Relaxed structures: Pnnm FeP2(101) on F-43m ZnSe(100)

1 cell of FeP2(101) on 2 of ZnSe(100), with [010] along [001]; the film is strained by +0.5% and +0.4% in the plane and +0.0% along its normal. The learned potential PET-MAD placed the film on the substrate, for up to three pairs of terminations. DFT then relaxed up to 6 Å on each side of the interface, with the rest of the substrate held and the rest of the film rigid, and the same atoms of each slab alone.

The interface (20 Fe, 40 P, 14 Se and 14 Zn atoms), relaxed in r2SCAN+rVV10:
88
Lattice="3.9914 3.9914 0 -3.9914 3.9914 0 0 0 56" pbc="T T F"
Zn 1.99 2.002 7.396
Se -0.246 1.996 7.519
Se 0.238 5.988 7.514
Zn -0.005 3.993 8.982
Zn 3.988 3.991 8.981
Se -2 4.002 10.411
Se 1.991 3.98 10.41
Zn -1.996 1.996 11.822
Zn 1.996 1.996 11.822
Se 0 1.996 13.233
Se 0 5.987 13.233
Zn 0 0 14.644
Zn 0 3.991 14.644
Se -1.996 3.991 16.056
Se 1.996 3.991 16.056
Zn -1.996 1.996 17.467
Zn 1.996 1.996 17.467
Se 0 1.996 18.878
Se 0 5.987 18.878
Zn -3.982 3.992 20.291
Zn -0.022 3.989 20.276
Se -1.99 3.972 21.708
Se 1.976 4.027 21.673
Zn 2.006 2.048 23.059
Zn 2.001 5.958 23.183
Se 0.083 1.645 24.485
Se -0.043 6.033 24.539
Zn -0.656 3.833 24.98
P -2.106 3.419 26.694
P 3.02 4.408 26.94
Fe -0.091 2.366 27.118
Fe -0.088 6.44 27.057
P 0.825 4.418 27.392
P -2.09 5.481 27.421
P -1.149 2.48 29.002
P -0.099 7.476 29.072
Fe 0.841 5.484 29.405
Fe 0.851 1.506 29.453
P -1.161 4.555 29.823
P 1.784 3.481 29.86
P -0.22 1.522 31.396
P 0.835 6.542 31.408
Fe -2.218 4.559 31.801
Fe 1.773 4.558 31.801
P -0.228 3.608 32.204
P -1.264 6.556 32.206
P -3.279 4.579 33.77
P 1.749 5.62 33.768
Fe -1.288 3.629 34.176
Fe 2.703 3.628 34.176
P 0.702 2.678 34.579
P -0.334 5.626 34.581
P -2.349 3.649 36.144
P 2.679 4.69 36.142
Fe -0.358 2.699 36.551
Fe -0.358 6.689 36.551
P 1.632 1.748 36.954
P 0.596 4.696 36.956
P -1.419 2.719 38.519
P 3.609 3.76 38.517
Fe 0.572 1.769 38.925
Fe 0.572 5.759 38.925
P 1.526 3.766 39.33
P -1.43 4.809 39.328
P -0.489 1.789 40.894
P 0.548 6.822 40.892
Fe -2.489 4.83 41.3
Fe 1.502 4.829 41.3
P 2.456 2.836 41.705
P -0.5 3.879 41.703
P 0.441 0.859 43.269
P 1.478 5.892 43.267
Fe -1.56 3.9 43.675
Fe 2.432 3.899 43.675
P 0.43 2.949 44.078
P -0.605 5.897 44.08
P -2.624 3.908 45.636
P 2.425 4.966 45.636
Fe -0.646 2.978 46.017
Fe -0.633 6.977 46.016
P 1.35 2.018 46.418
P 0.327 4.981 46.422
P -1.673 2.948 48.177
P 3.391 4.02 48.175
Fe 0.361 2.06 48.313
Fe 0.288 5.978 48.315
P 1.196 4.036 48.652
P -1.687 5.147 48.653

The strained slab of Pnnm FeP2(101) alone (20 Fe and 40 P atoms), relaxed in r2SCAN+rVV10:
60
Lattice="3.9914 3.9914 0 -3.9914 3.9914 0 0 0 35.84" pbc="T T F"
P -2.166 3.37 6.965
P 2.933 4.477 6.965
Fe -0.226 2.45 7.298
Fe -0.138 6.529 7.298
P 0.753 4.487 7.523
P -2.175 5.55 7.523
P -1.213 2.474 9.226
P -0.162 7.516 9.226
Fe 0.801 1.526 9.608
Fe 0.786 5.501 9.608
P 1.729 3.522 10.015
P -1.212 4.575 10.014
P -0.269 1.542 11.577
P 0.77 6.571 11.576
Fe -2.273 4.585 11.984
Fe 1.718 4.584 11.984
P -0.284 3.634 12.387
P -1.319 6.583 12.389
P -3.335 4.606 13.953
P 1.694 5.647 13.951
Fe -1.343 3.655 14.359
Fe 2.648 3.654 14.359
P 0.646 2.704 14.762
P -0.389 5.653 14.764
P -2.405 3.676 16.328
P 2.624 4.717 16.326
Fe -0.414 2.725 16.734
Fe -0.414 6.715 16.734
P 1.576 1.774 17.137
P 0.54 4.723 17.139
P -1.475 2.746 18.703
P 3.554 3.787 18.701
Fe 0.516 1.795 19.109
Fe 0.516 5.785 19.109
P 1.471 3.793 19.514
P -1.485 4.835 19.512
P -0.545 1.816 21.077
P 0.492 6.848 21.076
Fe -2.545 4.856 21.484
Fe 1.446 4.856 21.484
P 2.401 2.863 21.889
P -0.555 3.905 21.887
P 0.385 0.886 23.452
P 1.422 5.918 23.45
Fe -1.615 3.926 23.858
Fe 2.376 3.925 23.858
P 0.375 2.975 24.262
P -0.661 5.924 24.263
P -2.68 3.934 25.819
P 2.369 4.992 25.819
Fe -0.702 3.004 26.2
Fe -0.688 7.004 26.2
P 1.295 2.045 26.602
P 0.272 5.008 26.605
P -1.729 2.974 28.36
P 3.335 4.047 28.358
Fe 0.306 2.087 28.497
Fe 0.233 6.005 28.498
P 1.14 4.062 28.835
P -1.743 5.173 28.837

The interface (20 Fe, 40 P, 14 Se and 14 Zn atoms), relaxed in r2SCAN+rVV10:
88
Lattice="3.9914 3.9914 0 -3.9914 3.9914 0 0 0 56" pbc="T T F"
Se -0.01 1.993 6.592
Zn -0.003 0.492 8.318
Zn 0 3.499 8.314
Se -1.997 3.993 9.635
Se 1.991 3.994 9.638
Zn -1.974 5.989 11.065
Zn 1.976 5.99 11.067
Se 0 1.996 12.472
Se 0 5.987 12.472
Zn 0 0 13.883
Zn 0 3.991 13.883
Se -1.996 3.991 15.294
Se 1.996 3.991 15.294
Zn -1.996 1.996 16.705
Zn 1.996 1.996 16.705
Se 0 1.996 18.116
Se 0 5.987 18.116
Zn 0 0 19.528
Zn 0 3.991 19.528
Se -2 4.011 20.902
Se 1.993 3.989 20.97
Zn -1.964 2.064 22.322
Zn 1.938 1.957 22.372
Se 0.012 5.952 23.71
Se -0.05 1.877 23.804
Zn 0.225 3.901 25.083
Zn 3.451 3.6 25.489
Se -2.149 4.17 25.701
P 0.768 4.434 27.523
P -2.195 5.561 27.475
Fe 2.687 3.523 27.803
Fe -1.21 3.563 27.83
P -0.368 1.541 28.04
P 0.713 6.602 28.103
P 1.694 3.482 29.791
P -1.251 4.537 29.776
Fe -0.303 2.53 30.145
Fe -0.3 6.537 30.142
P -3.356 4.544 30.545
P 1.689 5.594 30.558
P -0.327 3.602 32.111
P -1.364 6.552 32.124
Fe 0.622 1.615 32.522
Fe 0.623 5.607 32.522
P -2.415 3.613 32.927
P 2.612 4.656 32.925
P 0.599 2.678 34.489
P -0.438 5.628 34.491
Fe -2.439 4.676 34.897
Fe 1.553 4.677 34.897
P -1.485 2.683 35.302
P 3.542 3.726 35.3
P 1.529 1.748 36.864
P 0.492 4.698 36.866
Fe -1.509 3.746 37.272
Fe 2.483 3.747 37.272
P -0.555 1.753 37.677
P 0.481 6.787 37.675
P 1.422 3.768 39.24
P -1.533 4.809 39.239
Fe -0.579 2.816 39.647
Fe -0.579 6.809 39.647
P 1.411 5.857 40.05
P 0.375 0.823 40.052
P 2.352 2.838 41.615
P -0.603 3.879 41.613
Fe 0.351 1.886 42.021
Fe 0.351 5.879 42.022
P -2.686 3.885 42.426
P 2.341 4.928 42.425
P 0.327 2.949 43.988
P -0.71 5.899 43.99
Fe -2.711 4.947 44.396
Fe 1.281 4.949 44.396
P -1.756 2.955 44.801
P 3.271 3.998 44.799
P 1.274 2.023 46.357
P 0.216 4.956 46.357
Fe -1.784 4.035 46.738
Fe 2.194 4.026 46.738
P -0.824 2.039 47.143
P 0.2 7.058 47.139
P 1.167 3.996 48.898
P -1.752 5.069 48.896
Fe -0.863 3.035 49.036
Fe -0.79 7.1 49.035
P 0.045 1.093 49.373
P 1.153 6.195 49.374
